Relaxed structures: Pnma Co2Si(100) on P42/mnm SnO2(100)

3 cells of Co2Si(100) on 5 of SnO2(100), with [011] along [012]; the film is strained by +1.7% and −2.4% in the plane and +0.5% along its normal. The learned potential PET-MAD placed the film on the substrate, for up to three pairs of terminations. DFT then relaxed up to 6 Å on each side of the interface, with the rest of the substrate held and the rest of the film rigid, and the same atoms of each slab alone.

The interface (60 Co, 80 O, 30 Si and 40 Sn atoms), relaxed in r2SCAN+rVV10:
210
Lattice="-6.4097 4.7519 0 -3.2048 -9.5039 0 0 0 44.8" pbc="T T F"
O -3.206 -7.779 6.825
O -6.411 -3.027 6.825
O -3.206 -3.027 6.825
O -6.41 1.725 6.825
O -3.206 1.725 6.825
Sn -4.808 -7.183 7.859
Sn -8.013 -2.431 7.859
Sn -4.808 -2.431 7.859
Sn -1.603 -2.431 7.859
Sn -4.808 2.321 7.859
O -6.41 -6.079 8.718
O -3.205 -6.079 8.718
O -6.41 -1.327 8.718
O -3.205 -1.327 8.718
O -6.41 3.425 8.718
O -8.013 -3.779 9.376
O -4.809 -3.779 9.376
O -1.604 -3.779 9.376
O -4.809 0.973 9.376
O -1.604 0.973 9.376
Sn -3.206 -9.499 10.261
Sn -6.411 -4.747 10.261
Sn -3.206 -4.747 10.261
Sn -6.411 0.005 10.261
Sn -3.206 0.005 10.261
O -8.013 -5.681 11.169
O -4.809 -5.681 11.169
O -8.013 -0.93 11.169
O -4.809 -0.93 11.169
O -1.604 -0.93 11.169
O -3.205 -8.053 11.72
O -6.41 -3.301 11.72
O -3.205 -3.301 11.72
O -6.41 1.451 11.72
O -3.205 1.451 11.72
Sn -4.807 -7.128 12.633
Sn -8.012 -2.376 12.633
Sn -4.807 -2.376 12.633
Sn -1.602 -2.376 12.633
Sn -4.807 2.376 12.633
O -6.41 -6.204 13.556
O -3.205 -6.204 13.556
O -6.41 -1.452 13.556
O -3.205 -1.452 13.556
O -6.41 3.3 13.556
O -8.012 -3.828 14.085
O -4.807 -3.828 14.085
O -1.602 -3.828 14.085
O -4.807 0.923 14.085
O -1.602 0.924 14.085
Sn -6.41 -4.752 15.009
Sn -3.205 -4.752 15.009
Sn -6.41 0 15.009
Sn -3.205 0 15.009
Sn 0 0 15.009
O -8.012 -5.676 15.932
O -4.807 -5.676 15.932
O -8.012 -0.924 15.932
O -4.807 -0.923 15.932
O -1.602 -0.923 15.932
O -3.205 -8.052 16.461
O -6.41 -3.299 16.461
O -3.205 -3.3 16.461
O -6.41 1.452 16.461
O -3.205 1.452 16.461
Sn -4.807 -7.128 17.385
Sn -8.012 -2.376 17.385
Sn -4.807 -2.376 17.385
Sn -1.602 -2.376 17.385
Sn -4.807 2.376 17.385
O -6.41 -6.204 18.308
O -3.205 -6.204 18.308
O -6.41 -1.452 18.308
O -3.205 -1.452 18.308
O -6.41 3.3 18.308
O -8.012 -3.828 18.837
O -4.807 -3.828 18.837
O -1.602 -3.828 18.837
O -4.807 0.923 18.837
O -1.602 0.924 18.837
Sn -6.41 -4.752 19.761
Sn -3.205 -4.752 19.761
Sn -6.41 0 19.761
Sn -3.205 0 19.761
Sn 0 0 19.761
O -8.011 -5.659 20.722
O -4.817 -5.639 20.722
O -8.012 -0.893 20.706
O -4.805 -0.91 20.698
O -1.601 -0.916 20.701
O -3.237 -7.999 21.175
O -6.404 -3.275 21.191
O -3.206 -3.305 21.187
O -6.386 1.456 21.192
O -3.219 1.493 21.201
Sn -4.836 -7.099 22.139
Sn -8.024 -2.361 22.101
Sn -4.801 -2.385 22.119
Sn -1.592 -2.425 22.107
Sn -4.806 2.353 22.166
O -3.224 -6.276 23.143
O -6.405 -1.543 23.126
O -3.181 -1.541 23.062
O -6.415 3.217 23.107
O -6.444 -6.245 23.218
O -8.068 -3.92 23.394
O -4.761 -3.907 23.542
O -1.553 -3.904 23.526
O -4.787 0.749 23.549
O -1.677 0.881 23.499
Sn -3.233 -9.436 24.402
Sn -3.19 -4.754 24.521
Sn -6.433 -4.594 24.504
Sn -3.165 -0.088 24.534
Sn -6.404 -0.029 24.562
O -8.037 -0.834 25.49
O -4.702 -5.771 25.793
O -2.944 -3.213 25.855
O -5.508 -1.556 25.86
O -5.637 1.461 25.955
Co -6.549 -3.213 26.602
Co -3.594 -1.478 26.615
Co -0.351 -0.041 26.72
Si -5.9 2.698 27.101
Co -4.395 -7.208 27.304
Si -5.466 -5.125 27.259
Si -2.482 -3.622 27.42
Co -8.002 -1.069 27.355
Si -8.705 -3.137 27.516
Co -4.63 0.696 27.453
Si -5.737 -1.225 27.629
Si -2.418 0.387 27.663
Co -7.705 -5.057 27.931
Co -1.505 -1.702 28.106
Co -4.631 -3.187 28.186
Co -3.411 2.492 28.536
Co -6.822 0.869 28.572
Co -3.577 -5.306 28.669
Co -3.691 -9.031 29.01
Co -6.95 -2.713 28.99
Co -3.749 -1.052 29.005
Co -5.809 2.973 29.52
Si -4.716 -6.986 29.71
Co -5.801 -4.87 29.676
Co -2.639 -3.263 29.73
Si -7.979 -0.652 29.764
Si -4.755 0.954 29.757
Si -7.983 -4.598 30.164
Si -1.523 -1.405 30.307
Co -2.614 -7.272 30.421
Si -4.778 -2.992 30.374
Co -5.836 -0.93 30.395
Co -2.585 0.659 30.404
Co -6.926 -6.669 30.951
Co -3.715 -5.095 31.024
Co -6.91 1.25 30.987
Co -6.745 -3.109 31.422
Co -3.506 -1.474 31.425
Co -0.273 0.072 31.428
Co -4.622 -7.237 32.023
Co -7.824 -0.906 32.038
Co -4.62 0.687 32.029
Si -5.673 -5.165 32.17
Si -2.468 -3.581 32.17
Si -5.673 2.755 32.17
Si -8.877 -2.789 32.666
Si -5.673 -1.205 32.666
Si -2.468 0.379 32.666
Co -7.82 -4.866 32.796
Co -4.615 -3.282 32.796
Co -1.41 -1.698 32.796
Co -3.52 -5.447 33.393
Co -6.725 0.889 33.393
Co -3.52 2.473 33.393
Co -3.703 -9.062 33.815
Co -6.908 -2.726 33.815
Co -3.703 -1.142 33.815
Si -4.756 -6.969 34.498
Co -5.817 -4.883 34.456
Co -2.613 -3.299 34.456
Si -7.961 -0.633 34.498
Si -4.756 0.951 34.498
Co -5.817 3.037 34.456
Co -2.616 -7.249 35.14
Si -7.97 -4.58 35.078
Si -4.765 -2.996 35.078
Si -1.56 -1.412 35.078
Co -5.821 -0.913 35.14
Co -2.617 0.671 35.14
Co -6.917 -6.667 35.779
Co -3.712 -5.083 35.779
Co -6.917 1.253 35.779
Co -6.757 -3.012 36.257
Co -3.553 -1.428 36.257
Co -0.348 0.156 36.257
Co -4.62 -7.239 36.741
Co -7.825 -0.903 36.741
Co -4.62 0.681 36.741
Si -5.654 -5.196 37.081
Si -2.449 -3.612 37.081
Si -5.654 2.724 37.081
Co -7.825 -4.857 37.442
Co -4.62 -3.273 37.442
Si -8.871 -2.805 37.446
Co -1.415 -1.689 37.442
Si -5.666 -1.221 37.446
Si -2.461 0.363 37.446
Co -3.498 -5.497 38.01
Co -6.703 0.839 38.01
Co -3.498 2.423 38.01

The strained slab of Pnma Co2Si(100) alone (60 Co and 30 Si atoms), relaxed in r2SCAN+rVV10:
90
Lattice="-6.4097 4.7519 0 -3.2048 -9.5039 0 0 0 25.6" pbc="T T F"
Co -6.7 -3.164 7.178
Co -3.497 -1.58 7.178
Co -0.292 0.003 7.178
Si -5.677 -5.192 7.744
Si -2.472 -3.608 7.744
Si -5.677 2.727 7.744
Co -4.628 -7.254 7.77
Co -7.834 -0.919 7.77
Co -4.629 0.665 7.77
Si -8.87 -2.839 8.081
Si -5.667 -1.253 8.085
Si -2.461 0.33 8.084
Co -7.843 -4.863 8.487
Co -4.638 -3.278 8.488
Co -1.433 -1.694 8.488
Co -3.577 -5.374 8.937
Co -6.782 0.962 8.937
Co -3.577 2.545 8.937
Co -3.726 -9.055 9.421
Co -6.931 -2.72 9.421
Co -3.726 -1.135 9.421
Si -4.778 -6.969 10.108
Co -5.838 -4.882 10.057
Co -2.633 -3.298 10.057
Si -7.982 -0.634 10.108
Si -4.778 0.951 10.108
Co -5.838 3.038 10.056
Si -7.98 -4.594 10.712
Si -4.775 -3.01 10.713
Si -1.57 -1.426 10.713
Co -2.626 -7.27 10.761
Co -5.831 -0.934 10.761
Co -2.626 0.65 10.761
Co -6.931 -6.682 11.364
Co -3.727 -5.098 11.364
Co -6.931 1.237 11.364
Co -6.733 -3.088 11.827
Co -3.528 -1.504 11.827
Co -0.323 0.08 11.827
Co -4.634 -7.242 12.401
Co -7.839 -0.906 12.401
Co -4.634 0.678 12.401
Si -5.688 -5.17 12.557
Si -2.483 -3.586 12.557
Si -5.688 2.749 12.557
Si -8.893 -2.795 13.053
Si -5.688 -1.211 13.053
Si -2.483 0.373 13.053
Co -7.835 -4.872 13.183
Co -4.63 -3.288 13.183
Co -1.425 -1.704 13.183
Co -3.535 -5.453 13.78
Co -6.74 0.883 13.78
Co -3.535 2.467 13.78
Co -3.718 -9.068 14.202
Co -6.923 -2.732 14.202
Co -3.718 -1.148 14.202
Co -5.833 -4.888 14.844
Co -2.628 -3.304 14.844
Co -5.833 3.032 14.844
Si -4.771 -6.975 14.885
Si -7.976 -0.639 14.885
Si -4.771 0.945 14.885
Co -2.632 -7.255 15.527
Si -7.985 -4.585 15.465
Si -4.78 -3.002 15.465
Si -1.575 -1.417 15.465
Co -5.837 -0.919 15.527
Co -2.632 0.665 15.527
Co -6.932 -6.673 16.166
Co -3.727 -5.089 16.166
Co -6.932 1.247 16.166
Co -6.773 -3.017 16.644
Co -3.568 -1.433 16.644
Co -0.363 0.151 16.644
Co -4.635 -7.245 17.128
Co -7.84 -0.909 17.128
Co -4.635 0.675 17.128
Si -5.669 -5.202 17.468
Si -2.465 -3.618 17.468
Si -5.669 2.719 17.468
Co -7.84 -4.863 17.829
Co -4.635 -3.279 17.829
Si -8.886 -2.811 17.833
Co -1.43 -1.695 17.829
Si -5.681 -1.227 17.833
Si -2.477 0.357 17.833
Co -3.513 -5.503 18.398
Co -6.718 0.834 18.398
Co -3.513 2.418 18.398

The interface (60 Co, 80 O, 30 Si and 40 Sn atoms), relaxed in r2SCAN+rVV10:
210
Lattice="-6.4097 4.7519 0 -3.2048 -9.5039 0 0 0 44.8" pbc="T T F"
O -3.206 -7.779 6.982
O -6.411 -3.027 6.982
O -3.206 -3.027 6.982
O -6.41 1.725 6.982
O -3.206 1.725 6.982
Sn -4.808 -7.183 8.017
Sn -8.013 -2.431 8.017
Sn -4.808 -2.431 8.017
Sn -1.603 -2.431 8.017
Sn -4.808 2.321 8.017
O -6.41 -6.079 8.876
O -3.205 -6.079 8.876
O -6.41 -1.327 8.876
O -3.205 -1.327 8.876
O -6.41 3.425 8.876
O -8.013 -3.779 9.534
O -4.809 -3.779 9.534
O -1.604 -3.779 9.534
O -4.809 0.973 9.534
O -1.604 0.973 9.534
Sn -3.206 -9.499 10.418
Sn -6.411 -4.747 10.418
Sn -3.206 -4.747 10.418
Sn -6.411 0.005 10.418
Sn -3.206 0.005 10.418
O -8.013 -5.681 11.326
O -4.809 -5.681 11.326
O -8.013 -0.93 11.326
O -4.809 -0.93 11.326
O -1.604 -0.93 11.326
O -3.205 -8.053 11.878
O -6.41 -3.301 11.878
O -3.205 -3.301 11.878
O -6.41 1.451 11.878
O -3.205 1.451 11.878
Sn -4.807 -7.128 12.79
Sn -8.012 -2.376 12.79
Sn -4.807 -2.376 12.79
Sn -1.602 -2.376 12.79
Sn -4.807 2.376 12.79
O -6.41 -6.204 13.714
O -3.205 -6.204 13.714
O -6.41 -1.452 13.714
O -3.205 -1.452 13.714
O -6.41 3.3 13.714
O -8.012 -3.828 14.243
O -4.807 -3.828 14.243
O -1.602 -3.828 14.243
O -4.807 0.923 14.243
O -1.602 0.924 14.243
Sn -6.41 -4.752 15.166
Sn -3.205 -4.752 15.166
Sn -6.41 0 15.166
Sn -3.205 0 15.166
Sn 0 0 15.166
O -8.012 -5.676 16.09
O -4.807 -5.676 16.09
O -8.012 -0.924 16.09
O -4.807 -0.923 16.09
O -1.602 -0.923 16.09
O -3.205 -8.052 16.619
O -6.41 -3.299 16.619
O -3.205 -3.3 16.619
O -6.41 1.452 16.619
O -3.205 1.452 16.619
Sn -4.807 -7.128 17.542
Sn -8.012 -2.376 17.542
Sn -4.807 -2.376 17.542
Sn -1.602 -2.376 17.542
Sn -4.807 2.376 17.542
O -6.41 -6.204 18.466
O -3.205 -6.204 18.466
O -6.41 -1.452 18.466
O -3.205 -1.452 18.466
O -6.41 3.3 18.466
O -8.012 -3.828 18.995
O -4.807 -3.828 18.995
O -1.602 -3.828 18.995
O -4.807 0.923 18.995
O -1.602 0.924 18.995
Sn -6.41 -4.752 19.918
Sn -3.205 -4.752 19.918
Sn -6.41 0 19.918
Sn -3.205 0 19.918
Sn 0 0 19.918
O -8.014 -0.907 20.84
O -4.81 -0.909 20.849
O -1.605 -0.92 20.838
O -8.013 -5.679 20.852
O -4.809 -5.665 20.851
O -3.206 -3.285 21.347
O -3.229 -8.038 21.363
O -6.422 -3.274 21.352
O -6.412 1.446 21.359
O -3.188 1.457 21.373
Sn -4.809 -7.11 22.314
Sn -8.041 -2.353 22.263
Sn -4.803 -2.364 22.277
Sn -1.616 -2.381 22.274
Sn -4.805 2.33 22.293
O -6.436 -6.216 23.228
O -3.213 -6.192 23.247
O -3.203 -1.486 23.25
O -6.42 3.255 23.189
O -6.436 -1.535 23.261
O -8.071 -3.875 23.646
O -4.81 -3.903 23.629
O -1.552 -3.934 23.653
O -4.766 0.738 23.656
O -1.608 0.88 23.768
Sn -6.454 -4.683 24.582
Sn -6.379 -0.025 24.614
Sn -0.009 -0.029 24.606
Sn -3.208 -4.647 24.697
Sn -3.178 -0.05 24.828
O -4.845 2.719 25.414
O -4.773 -5.927 25.52
O -1.961 -1.656 25.622
O -4.898 -1.326 25.559
O -8.234 -1.324 25.691
Si -4.648 1.738 26.726
Co -5.742 3.73 26.742
Co -5.479 -4.438 26.828
Co -2.733 -3.11 26.759
Si -4.625 -6.879 26.876
Si -4.786 -2.326 26.917
Si -7.916 -0.202 26.944
Co -5.685 -0.168 27.128
Si -1.548 -1.115 27.195
Si -7.682 -4.182 27.436
Co -2.688 0.955 27.363
Co -2.505 -6.942 27.494
Co -6.82 1.688 28.045
Co -6.756 -6.277 28.127
Co -3.559 -4.864 28.18
Co -3.483 -9.022 28.399
Co -6.474 -2.625 28.395
Co -3.463 -1.165 28.452
Co -4.526 -6.889 29.148
Co -7.675 -0.532 29.137
Co -4.538 1.112 29.076
Si -5.559 -4.713 29.231
Si -2.384 -3.203 29.173
Si -5.598 3.201 29.188
Si -5.518 -0.82 29.602
Si -8.75 -2.416 29.723
Si -2.391 0.712 29.655
Co -7.708 -4.469 29.828
Co -1.341 -1.332 29.838
Co -4.484 -2.9 29.892
Co -6.604 -6.667 30.481
Co -3.395 -5.097 30.499
Co -6.613 1.259 30.458
Co -3.624 -8.663 30.844
Co -6.793 -2.303 30.851
Co -3.621 -0.722 30.875
Co -5.705 -4.512 31.506
Co -2.495 -2.931 31.489
Co -5.709 3.417 31.48
Si -4.653 -6.59 31.636
Si -7.846 -0.245 31.634
Si -4.656 1.338 31.613
Si -7.857 -4.202 32.114
Si -4.652 -2.618 32.114
Si -1.448 -1.034 32.114
Co -2.505 -6.877 32.244
Co -5.71 -0.541 32.244
Co -2.505 1.043 32.244
Co -6.812 -6.28 32.876
Co -3.608 -4.696 32.876
Co -6.812 1.64 32.876
Co -3.4 -9.05 33.253
Co -6.605 -2.714 33.253
Co -3.4 -1.13 33.253
Co -4.515 -6.848 33.893
Co -7.719 -0.512 33.893
Co -4.515 1.072 33.893
Si -5.564 -4.783 34.045
Si -2.359 -3.2 34.045
Si -5.564 3.137 34.045
Si -8.771 -2.403 34.473
Si -5.566 -0.818 34.473
Si -2.361 0.765 34.473
Co -7.71 -4.488 34.675
Co -4.505 -2.904 34.675
Co -1.3 -1.32 34.675
Co -6.609 -6.671 35.302
Co -3.404 -5.087 35.302
Co -6.609 1.249 35.302
Co -3.598 -8.675 35.604
Co -6.803 -2.339 35.604
Co -3.598 -0.755 35.604
Co -5.721 -4.471 36.304
Co -2.516 -2.887 36.304
Co -5.721 3.449 36.304
Co -2.491 -6.893 36.803
Si -4.685 -6.508 36.8
Co -5.696 -0.557 36.803
Si -7.89 -0.172 36.8
Co -2.491 1.027 36.803
Si -4.685 1.411 36.8
Si -7.838 -4.235 37.046
Si -4.634 -2.651 37.046
Si -1.429 -1.067 37.046
Co -6.807 -6.272 37.598
Co -3.603 -4.688 37.598
Co -6.807 1.648 37.598
Co -3.557 -8.736 37.86
Co -6.762 -2.4 37.86
Co -3.557 -0.816 37.86

The strained slab of Pnma Co2Si(100) alone (60 Co and 30 Si atoms), relaxed in r2SCAN+rVV10:
90
Lattice="-6.4097 4.7519 0 -3.2048 -9.5039 0 0 0 25.6" pbc="T T F"
Co -5.726 -4.508 7.285
Co -2.52 -2.924 7.285
Co -5.725 3.411 7.285
Si -4.716 -6.499 7.373
Si -7.92 -0.164 7.373
Si -4.715 1.42 7.373
Si -7.866 -4.229 7.849
Si -4.661 -2.645 7.849
Si -1.456 -1.061 7.848
Co -2.53 -6.864 8.001
Co -5.734 -0.528 8.001
Co -2.529 1.056 8.001
Co -6.797 -6.35 8.509
Co -3.592 -4.766 8.509
Co -6.797 1.57 8.509
Co -3.454 -8.99 8.883
Co -6.659 -2.654 8.883
Co -3.454 -1.07 8.883
Co -4.539 -6.841 9.608
Si -5.609 -4.733 9.624
Si -2.404 -3.149 9.624
Co -7.744 -0.506 9.608
Co -4.539 1.078 9.608
Si -5.609 3.187 9.624
Si -8.796 -2.396 10.215
Si -5.592 -0.811 10.215
Si -2.387 0.773 10.215
Co -7.741 -4.471 10.296
Co -4.536 -2.886 10.296
Co -1.331 -1.302 10.296
Co -6.64 -6.645 10.92
Co -3.435 -5.061 10.92
Co -6.64 1.275 10.92
Co -3.633 -8.654 11.328
Co -6.838 -2.318 11.328
Co -3.633 -0.734 11.328
Co -5.731 -4.498 11.932
Co -2.527 -2.914 11.932
Co -5.731 3.421 11.932
Si -4.682 -6.564 12.093
Si -7.887 -0.228 12.093
Si -4.682 1.356 12.093
Si -7.884 -4.194 12.573
Si -4.679 -2.61 12.573
Si -1.474 -1.026 12.573
Co -2.532 -6.868 12.703
Co -5.736 -0.532 12.703
Co -2.532 1.052 12.703
Co -6.839 -6.271 13.335
Co -3.634 -4.687 13.335
Co -6.839 1.649 13.335
Co -3.427 -9.041 13.712
Co -6.631 -2.705 13.712
Co -3.427 -1.121 13.712
Co -4.541 -6.839 14.352
Co -7.746 -0.503 14.352
Co -4.541 1.081 14.352
Si -5.59 -4.775 14.504
Si -2.385 -3.191 14.504
Si -5.59 3.145 14.504
Si -8.797 -2.394 14.932
Si -5.592 -0.81 14.932
Si -2.388 0.774 14.932
Co -7.737 -4.479 15.134
Co -4.532 -2.895 15.134
Co -1.327 -1.312 15.134
Co -6.635 -6.662 15.761
Co -3.43 -5.078 15.761
Co -6.635 1.258 15.761
Co -3.625 -8.666 16.063
Co -6.829 -2.331 16.063
Co -3.625 -0.747 16.063
Co -5.747 -4.462 16.763
Co -2.542 -2.878 16.763
Co -5.747 3.458 16.763
Co -2.518 -6.884 17.262
Si -4.712 -6.5 17.259
Co -5.722 -0.548 17.262
Si -7.917 -0.164 17.259
Co -2.518 1.036 17.262
Si -4.712 1.42 17.259
Si -7.865 -4.226 17.505
Si -4.66 -2.642 17.505
Si -1.455 -1.058 17.505
Co -6.834 -6.263 18.057
Co -3.629 -4.679 18.057
Co -6.834 1.657 18.057
Co -3.583 -8.727 18.319
Co -6.788 -2.391 18.319
Co -3.583 -0.807 18.319

The interface (60 Co, 80 O, 30 Si and 40 Sn atoms), relaxed in r2SCAN+rVV10:
210
Lattice="-6.4097 4.7519 0 -3.2048 -9.5039 0 0 0 44.8" pbc="T T F"
O -3.206 -7.779 6.852
O -6.411 -3.027 6.852
O -3.206 -3.027 6.852
O -6.41 1.725 6.852
O -3.206 1.725 6.852
Sn -4.808 -7.183 7.886
Sn -8.013 -2.431 7.886
Sn -4.808 -2.431 7.886
Sn -1.603 -2.431 7.886
Sn -4.808 2.321 7.886
O -6.41 -6.079 8.745
O -3.205 -6.079 8.745
O -6.41 -1.327 8.745
O -3.205 -1.327 8.745
O -6.41 3.425 8.745
O -8.013 -3.779 9.403
O -4.809 -3.779 9.403
O -1.604 -3.779 9.403
O -4.809 0.973 9.403
O -1.604 0.973 9.403
Sn -3.206 -9.499 10.288
Sn -6.411 -4.747 10.288
Sn -3.206 -4.747 10.288
Sn -6.411 0.005 10.288
Sn -3.206 0.005 10.288
O -8.013 -5.681 11.195
O -4.809 -5.681 11.195
O -8.013 -0.93 11.195
O -4.809 -0.93 11.195
O -1.604 -0.93 11.195
O -3.205 -8.053 11.747
O -6.41 -3.301 11.747
O -3.205 -3.301 11.747
O -6.41 1.451 11.747
O -3.205 1.451 11.747
Sn -4.807 -7.128 12.66
Sn -8.012 -2.376 12.66
Sn -4.807 -2.376 12.66
Sn -1.602 -2.376 12.66
Sn -4.807 2.376 12.66
O -6.41 -6.204 13.583
O -3.205 -6.204 13.583
O -6.41 -1.452 13.583
O -3.205 -1.452 13.583
O -6.41 3.3 13.583
O -8.012 -3.828 14.112
O -4.807 -3.828 14.112
O -1.602 -3.828 14.112
O -4.807 0.923 14.112
O -1.602 0.924 14.112
Sn -6.41 -4.752 15.036
Sn -3.205 -4.752 15.036
Sn -6.41 0 15.036
Sn -3.205 0 15.036
Sn 0 0 15.036
O -8.012 -5.676 15.959
O -4.807 -5.676 15.959
O -8.012 -0.924 15.959
O -4.807 -0.923 15.959
O -1.602 -0.923 15.959
O -3.205 -8.052 16.488
O -6.41 -3.299 16.488
O -3.205 -3.3 16.488
O -6.41 1.452 16.488
O -3.205 1.452 16.488
Sn -4.807 -7.128 17.412
Sn -8.012 -2.376 17.412
Sn -4.807 -2.376 17.412
Sn -1.602 -2.376 17.412
Sn -4.807 2.376 17.412
O -6.41 -6.204 18.335
O -3.205 -6.204 18.335
O -6.41 -1.452 18.335
O -3.205 -1.452 18.335
O -6.41 3.3 18.335
O -8.012 -3.828 18.864
O -4.807 -3.828 18.864
O -1.602 -3.828 18.864
O -4.807 0.923 18.864
O -1.602 0.924 18.864
Sn -6.41 -4.752 19.788
Sn -3.205 -4.752 19.788
Sn -6.41 0 19.788
Sn -3.205 0 19.788
Sn 0 0 19.788
O -8.003 -5.692 20.703
O -4.81 -5.687 20.684
O -8.009 -0.915 20.732
O -4.812 -0.926 20.673
O -1.6 -0.928 20.689
O -6.447 -3.277 21.231
O -3.197 -3.299 21.22
O -3.181 -8.082 21.286
O -6.385 1.433 21.267
O -3.201 1.412 21.281
Sn -4.794 -7.138 22.133
Sn -4.833 -2.354 22.106
Sn -1.593 -2.384 22.128
Sn -7.994 -2.349 22.231
Sn -4.794 2.392 22.196
O -3.234 -6.165 23.032
O -3.22 -1.421 22.976
O -6.421 3.354 23.023
O -6.359 -6.188 23.06
O -6.376 -1.375 23.126
O -4.823 -3.76 23.533
O -7.972 -3.771 23.734
O -1.616 -3.729 23.686
O -4.781 0.946 23.69
O -1.579 1.003 23.732
Sn -3.183 -0.056 24.426
Sn -3.224 -4.723 24.465
Sn -6.365 -4.79 24.586
Sn -6.396 4.693 24.577
Sn -6.469 0.032 24.684
O -7.956 -5.976 25.247
O -8.07 -1.071 25.327
O -1.702 -1.15 25.285
O -4.48 -0.862 25.794
O -3.948 -6.779 26.081
Co -4.647 -5.119 26.456
Co -1.807 -2.252 26.733
Co -8.571 -5.272 26.824
Co -5.402 0.313 26.984
Co -2.394 -6.081 27.058
Co -5.22 -7.407 27.2
Co -4.195 -1.74 27.501
Si -3.192 -3.864 27.744
Co -7.397 -3.434 27.817
Si -6.299 2.346 27.814
Si -6.379 -5.471 27.9
Co -1.071 -0.283 27.939
Si -6.434 -1.451 28.104
Si -3.214 0.171 28.185
Si -3.121 -7.949 28.319
Co -7.492 0.551 28.433
Co -4.202 2.158 28.525
Co -4.167 -5.852 28.698
Co -5.23 -3.617 28.963
Co -2.2 -2.053 29.073
Co -8.505 -5.227 29.153
Co -5.149 -0.041 29.436
Co -5.121 -7.949 29.519
Co -8.299 -1.626 29.473
Co -3.04 -4.191 30.114
Co -6.242 2.151 30.11
Co -6.226 -5.761 30.176
Si -7.257 -3.67 30.21
Si -4.11 -2.094 30.229
Si -0.895 -0.537 30.255
Si -7.292 0.264 30.686
Si -4.099 1.858 30.751
Co -3.017 -8.147 30.866
Si -4.085 -6.051 30.889
Co -6.235 -1.797 30.87
Co -3.05 -0.219 30.854
Co -8.339 -5.577 31.507
Co -5.139 -3.956 31.458
Co -1.928 -2.41 31.473
Co -5.347 -7.589 31.91
Co -2.098 -5.977 31.896
Co -5.347 0.358 31.882
Co -7.431 -3.421 32.521
Co -4.226 -1.837 32.521
Co -1.021 -0.253 32.521
Si -6.374 -5.499 32.652
Si -3.169 -3.915 32.652
Si -6.374 2.421 32.652
Si -3.171 -7.875 33.137
Si -6.376 -1.539 33.137
Si -3.171 0.045 33.137
Co -4.226 -5.79 33.282
Co -7.431 0.546 33.282
Co -4.226 2.13 33.282
Co -8.526 -5.215 33.89
Co -5.321 -3.631 33.89
Co -2.117 -2.047 33.89
Co -5.137 -7.941 34.285
Co -8.342 -1.605 34.285
Co -5.137 -0.022 34.285
Co -6.225 -5.786 34.935
Co -3.02 -4.202 34.935
Co -6.225 2.134 34.935
Si -7.286 -3.702 34.992
Si -4.081 -2.118 34.992
Si -0.876 -0.534 34.992
Co -3.025 -8.158 35.604
Si -4.096 -6.047 35.58
Co -6.23 -1.822 35.604
Co -3.025 -0.238 35.604
Si -7.3 0.289 35.58
Si -4.096 1.873 35.58
Co -8.356 -5.538 36.325
Co -5.151 -3.954 36.325
Co -1.946 -2.37 36.325
Co -5.289 -7.65 36.703
Co -2.084 -6.066 36.703
Co -5.289 0.27 36.703
Co -7.436 -3.414 37.218
Co -4.231 -1.83 37.218
Co -1.026 -0.246 37.218
Si -6.355 -5.538 37.337
Si -3.15 -3.955 37.337
Si -6.355 2.381 37.337
Si -3.199 -7.819 37.832
Si -6.404 -1.483 37.832
Si -3.199 0.101 37.832
Co -4.216 -5.815 37.941
Co -7.421 0.52 37.941
Co -4.216 2.105 37.941

The strained slab of Pnma Co2Si(100) alone (60 Co and 30 Si atoms), relaxed in r2SCAN+rVV10:
90
Lattice="-6.4097 4.7519 0 -3.2048 -9.5039 0 0 0 25.6" pbc="T T F"
Co -8.448 -5.224 7.267
Co -5.243 -3.64 7.267
Co -2.038 -2.057 7.267
Co -5.309 -7.459 7.536
Co -2.105 -5.876 7.536
Co -5.309 0.461 7.536
Si -6.337 -5.445 8.112
Si -3.133 -3.861 8.112
Si -6.337 2.475 8.112
Si -3.173 -7.728 8.289
Si -6.378 -1.391 8.286
Si -3.173 0.192 8.287
Co -7.394 -3.355 8.374
Co -4.189 -1.771 8.373
Co -0.984 -0.188 8.374
Co -4.212 -5.691 8.855
Co -7.417 0.644 8.854
Co -4.212 2.228 8.855
Co -8.491 -5.158 9.536
Co -5.286 -3.574 9.536
Co -2.081 -1.99 9.536
Co -5.099 -7.889 9.845
Co -8.303 -1.552 9.845
Co -5.099 0.031 9.845
Co -6.203 -5.709 10.493
Co -2.999 -4.125 10.493
Co -6.203 2.211 10.493
Si -7.264 -3.619 10.675
Si -4.059 -2.035 10.675
Si -0.854 -0.451 10.675
Si -4.047 -6.021 11.095
Si -7.252 0.315 11.094
Si -4.047 1.899 11.094
Co -3.004 -8.073 11.277
Co -6.209 -1.737 11.277
Co -3.004 -0.153 11.277
Co -8.298 -5.526 11.886
Co -5.093 -3.942 11.886
Co -1.888 -2.358 11.886
Co -5.31 -7.492 12.281
Co -2.106 -5.908 12.281
Co -5.31 0.428 12.281
Co -7.402 -3.357 12.922
Co -4.197 -1.773 12.922
Co -0.992 -0.189 12.922
Si -6.345 -5.434 13.053
Si -3.14 -3.85 13.053
Si -6.345 2.486 13.053
Si -3.142 -7.811 13.538
Si -6.347 -1.475 13.538
Si -3.142 0.109 13.538
Co -4.198 -5.725 13.683
Co -7.402 0.611 13.683
Co -4.198 2.195 13.683
Co -8.498 -5.151 14.29
Co -5.293 -3.567 14.29
Co -2.088 -1.983 14.29
Co -5.109 -7.877 14.685
Co -8.314 -1.541 14.685
Co -5.109 0.043 14.685
Co -6.197 -5.722 15.335
Co -2.992 -4.138 15.335
Co -6.197 2.198 15.335
Si -7.258 -3.637 15.392
Si -4.053 -2.053 15.392
Si -0.848 -0.469 15.392
Co -2.996 -8.094 16.004
Si -4.067 -5.983 15.98
Co -6.201 -1.758 16.004
Co -2.996 -0.174 16.004
Si -7.272 0.353 15.98
Si -4.067 1.937 15.98
Co -8.327 -5.473 16.725
Co -5.122 -3.89 16.725
Co -1.918 -2.306 16.725
Co -5.261 -7.585 17.104
Co -2.056 -6.001 17.104
Co -5.261 0.335 17.104
Co -7.407 -3.349 17.618
Co -4.202 -1.765 17.618
Co -0.997 -0.182 17.618
Si -6.326 -5.474 17.737
Si -3.121 -3.89 17.737
Si -6.326 2.446 17.737
Si -3.171 -7.754 18.233
Si -6.376 -1.418 18.233
Si -3.171 0.166 18.233
Co -4.187 -5.751 18.342
Co -7.392 0.585 18.342
Co -4.187 2.169 18.342
